Relaxed structures from a DFT study of these cases:
- HfCl4 adsorbed on α-cristobalite SiO2(101) with 4.9 single silanols per nm²
- the reaction O-H* + HfCl4 → O-HfCl3* + HCl on α-cristobalite SiO2(101) with 4.9 single silanols per nm²

They can include metastable forms and reference structures, such as a clean host or a free molecule. Learned potentials proposed many of the starting structures, and made any amorphous part.

A slab (Cl3H15HfO64Si32), relaxed in r2SCAN+rVV10 with the first 40 atoms held:
115
Lattice="12.8567 0 0 -2.0524 12.6918 0 0 0 27.5" pbc="T T F"
H 7.08 2.814 6
H 3.353 5.987 6
H -0.375 9.16 6
H 8.755 12.333 6
H 1.73 0.184 6.474
H 10.859 3.357 6.474
H 7.132 6.53 6.474
H 3.405 9.703 6.474
O 5.86 1.102 7.332
O 2.133 4.275 7.332
O 11.262 7.448 7.332
O 7.535 10.621 7.332
Si 6.589 2.542 7.355
Si 2.862 5.715 7.355
Si -0.866 8.888 7.355
Si 8.264 12.061 7.355
Si 2.254 0.294 7.843
O 9.266 0.518 7.774
Si 11.383 3.467 7.843
O 5.539 3.691 7.774
Si 7.656 6.64 7.843
O 1.812 6.864 7.774
Si 3.929 9.813 7.843
O 10.942 10.037 7.774
O 0 2.816 7.898
O 9.129 5.989 7.898
O 5.402 9.162 7.898
O 1.675 12.335 7.898
Si 5.232 0.017 8.345
O 2.383 1.84 8.29
Si 1.505 3.19 8.345
O 11.512 5.013 8.29
Si 10.634 6.363 8.345
O 7.785 8.186 8.29
Si 6.907 9.536 8.345
O 4.058 11.358 8.29
O 7.806 2.577 8.414
O 4.078 5.75 8.414
O 0.351 8.923 8.414
O 9.48 12.096 8.414
Si 1.65 8.063 8.848
Si 9.105 1.717 8.855
O 10.407 2.673 8.866
Si 5.379 4.894 8.854
O 6.681 5.849 8.863
O 2.951 9.022 8.863
Si 10.782 11.237 8.854
O -0.776 12.197 8.862
O 5.223 0.668 9.825
O 1.51 3.827 9.825
O 10.644 6.999 9.828
O 6.949 10.196 9.814
O 1.457 7.464 10.334
O 8.905 1.138 10.353
O 5.197 4.34 10.36
O 10.617 10.652 10.352
O 5.482 8.513 11.18
Si 6.27 9.925 11.242
Si 4.55 0.454 11.273
O 0.042 2.194 11.272
Si 0.838 3.604 11.271
O 9.224 5.338 11.28
Si 9.99 6.765 11.281
O 1.69 11.743 11.26
O -0.165 4.827 11.6
O 8.969 7.972 11.617
O 5.23 11.12 11.574
O 3.579 1.681 11.652
Si 9.392 1.333 11.888
Si 5.682 4.563 11.891
Si 1.949 7.7 11.857
Si 11.083 10.874 11.89
O 10.861 0.721 12.122
O 7.142 3.932 12.135
O 3.425 7.095 12.095
O 2.074 9.276 12.178
O -0.309 10.259 12.177
O -1.657 12.445 12.238
O 9.497 2.894 12.273
O 5.816 6.13 12.267
Si 4.964 7.496 12.339
O 5.742 0.428 12.375
Si 12.404 1.118 12.387
O 2.001 3.635 12.391
Si 8.691 4.287 12.402
O 11.158 6.813 12.4
O 7.411 9.954 12.384
Si 1.245 10.646 12.373
Si 5.005 12.256 12.693
O 8.34 0.524 12.834
Si 3.342 2.825 12.787
O 4.616 3.817 12.847
Si -0.375 5.951 12.752
O 0.906 6.937 12.828
Si 8.742 9.108 12.754
O 10.012 10.104 12.827
O 5.166 8.254 13.771
O 1.627 11.252 13.822
O -0.255 1.757 13.867
O 8.907 4.936 13.876
O 4.62 11.445 14.102
O 3.009 2.184 14.235
H 9.798 4.873 14.242
O -0.721 5.258 14.181
H 6.018 8.126 14.209
O 8.381 8.431 14.186
H 4.939 10.528 14.171
H 0.602 1.629 14.29
H -0.191 4.51 14.47
H 8.896 7.677 14.486
H 3.743 2.013 14.844
Hf 2.651 11.689 15.392
Cl 5.662 1.169 15.638
Cl 3.563 9.811 16.437
Cl 0.852 12.078 16.822
